Relaxed crystal structures

Cd3As2O6 (C2/m), relaxed in r2SCANh:
{"group": "C2/m", "cell": {"a": 6.51, "b": 9.537, "c": 6.333, "beta": 98.02}, "sites": [["Cd", "2a", 0, 0, 0], ["Cd", "4g", 0, 0.3205, 0], ["As", "4i", 0.7479, 0, 0.3525], ["O", "4i", 0.4897, 0, 0.2424], ["O", "8j", 0.8246, 0.141, 0.1805]]}

Na2CdO2 (I4/mmm), relaxed in r2SCAN:
{"group": "I4/mmm", "cell": {"a": 3.376, "c": 13.361}, "sites": [["Cd", "2a", 0, 0, 0], ["O", "4e", 0, 0, 0.147], ["Na", "4e", 0, 0, 0.3211]]}

PbCdO2 (C2/c), relaxed in r2SCAN:
{"group": "C2/c", "cell": {"a": 8.385, "b": 7.342, "c": 6.263, "beta": 135.01}, "sites": [["Pb", "4e", 0, 0.1287, 0.25], ["Cd", "4e", 0, 0.6609, 0.25], ["O", "8f", 0.2033, 0.9086, 0.2939]]}

CaPbO2 (C2/c), relaxed in r2SCAN:
{"group": "C2/c", "cell": {"a": 7.465, "b": 7.021, "c": 6.241, "beta": 128.14}, "sites": [["Pb", "4e", 0, 0.1306, 0.25], ["Ca", "4e", 0, 0.6344, 0.25], ["O", "8f", 0.2288, 0.9049, 0.2852]]}

Rb2CdO2 (P2/c), relaxed in r2SCAN:
{"group": "P2/c", "cell": {"a": 12.982, "b": 6.076, "c": 6.044, "beta": 101.71}, "sites": [["Cd", "2e", 0, 0.5352, 0.25], ["Cd", "2f", 0.5, 0.2152, 0.25], ["Rb", "4g", 0.1371, 0.1427, 0.123], ["Rb", "4g", 0.3107, 0.2988, 0.6689], ["O", "4g", 0.0882, 0.3078, 0.5233], ["O", "4g", 0.3464, 0.2282, 0.1759]]}

Rb2CdO2 (C2/c), relaxed in r2SCAN:
{"group": "C2/c", "cell": {"a": 11.959, "b": 6.369, "c": 6.229, "beta": 115.16}, "sites": [["Rb", "8f", 0.1532, 0.1164, 0.2084], ["Cd", "4e", 0, 0.5327, 0.25], ["O", "8f", 0.0938, 0.3084, 0.5607]]}

K2CdO2 (C2/c), relaxed in r2SCAN:
{"group": "C2/c", "cell": {"a": 11.448, "b": 6.183, "c": 6.218, "beta": 117.87}, "sites": [["K", "8f", 0.1519, 0.1034, 0.2338], ["Cd", "4e", 0, 0.5378, 0.25], ["O", "8f", 0.0949, 0.297, 0.5625]]}

Cs2Cd2O3 (P21/c), relaxed in r2SCANh:
{"group": "P2_1/c", "cell": {"a": 6.529, "b": 6.787, "c": 7.183, "beta": 115.33}, "sites": [["Cs", "4e", 0.3173, 0.6329, 0.081], ["Cd", "4e", 0.1632, 0.1161, 0.9221], ["O", "4e", 0.0923, 0.1366, 0.2003], ["O", "2b", 0.5, 0, 0]]}

Cs2Cd2O3 (C2/m), relaxed in r2SCAN:
{"group": "C2/m", "cell": {"a": 12.502, "b": 3.783, "c": 7.777, "beta": 125.02}, "sites": [["Cs", "4i", 0.5625, 0, 0.3372], ["Cd", "4i", 0.196, 0, 0.088], ["O", "4i", 0.1926, 0, 0.7845], ["O", "2a", 0, 0, 0]]}

Cs2Cd2O3 (C2/m), relaxed in r2SCAN:
{"group": "C2/m", "cell": {"a": 12.415, "b": 3.851, "c": 6.748, "beta": 106.12}, "sites": [["Cs", "4i", 0.3867, 0, 0.6763], ["Cd", "4i", 0.1504, 0, 0.905], ["O", "2a", 0, 0, 0], ["O", "4i", 0.2995, 0, 0.2046]]}

Cs2Cd2O3 (C2/m), relaxed in r2SCANh:
{"group": "C2/m", "cell": {"a": 12.391, "b": 3.844, "c": 6.73, "beta": 106.22}, "sites": [["Cs", "4i", 0.3866, 0, 0.6763], ["Cd", "4i", 0.1504, 0, 0.9055], ["O", "2a", 0, 0, 0], ["O", "4i", 0.3, 0, 0.2039]]}

CdO2 (Pa-3), relaxed in r2SCANh:
{"group": "Pa-3", "cell": {"a": 5.297}, "sites": [["Cd", "4a", 0, 0, 0], ["O", "8c", 0.4197, 0.4197, 0.4197]]}

Rb2CdO2 (P2/c), relaxed in r2SCAN:
{"group": "P2/c", "cell": {"a": 23.315, "b": 6.258, "c": 6.206, "beta": 96.51}, "sites": [["Cd", "2e", 0, 0.0376, 0.25], ["Cd", "4g", 0.2327, 0.5372, 0.3485], ["Cd", "2f", 0.5, 0.2175, 0.25], ["Rb", "4g", 0.0725, 0.6146, 0.4376], ["Rb", "4g", 0.1603, 0.1139, 0.4744], ["Rb", "4g", 0.3048, 0.1342, 0.2074], ["Rb", "4g", 0.3977, 0.3086, 0.7054], ["O", "4g", 0.0454, 0.8117, 0.0371], ["O", "4g", 0.1873, 0.3132, 0.0974], ["O", "4g", 0.2776, 0.3059, 0.6018], ["O", "4g", 0.4164, 0.2328, 0.176]]}

Rb2Cd2O3 (C2/m), relaxed in r2SCAN:
{"group": "C2/m", "cell": {"a": 12.348, "b": 3.761, "c": 6.448, "beta": 107.68}, "sites": [["Rb", "4i", 0.3809, 0, 0.6829], ["Cd", "4i", 0.1471, 0, 0.894], ["O", "2a", 0, 0, 0], ["O", "4i", 0.2978, 0, 0.2212]]}

Cs2Cd2O3 (P21/m), relaxed in r2SCANh:
{"group": "P2_1/m", "cell": {"a": 12.791, "b": 3.855, "c": 6.771, "beta": 113.44}, "sites": [["Cs", "2e", 0.3633, 0.75, 0.2885], ["Cs", "2e", 0.15, 0.75, 0.5738], ["Cd", "2e", 0.0826, 0.25, 0.954], ["Cd", "2e", 0.3986, 0.25, 0.8865], ["O", "2e", 0.0094, 0.25, 0.1995], ["O", "2e", 0.5538, 0.25, 0.2143], ["O", "2e", 0.2484, 0.25, -0.0484]]}

Cs2Cd2O3 (P21/m), relaxed in r2SCAN:
{"group": "P2_1/m", "cell": {"a": 12.821, "b": 3.865, "c": 6.783, "beta": 113.39}, "sites": [["Cs", "2e", 0.3636, 0.75, 0.2888], ["Cs", "2e", 0.1501, 0.75, 0.5735], ["Cd", "2e", 0.083, 0.25, 0.9551], ["Cd", "2e", 0.3987, 0.25, 0.886], ["O", "2e", 0.0092, 0.25, 0.1998], ["O", "2e", 0.5535, 0.25, 0.2149], ["O", "2e", 0.2488, 0.25, 0.9522]]}
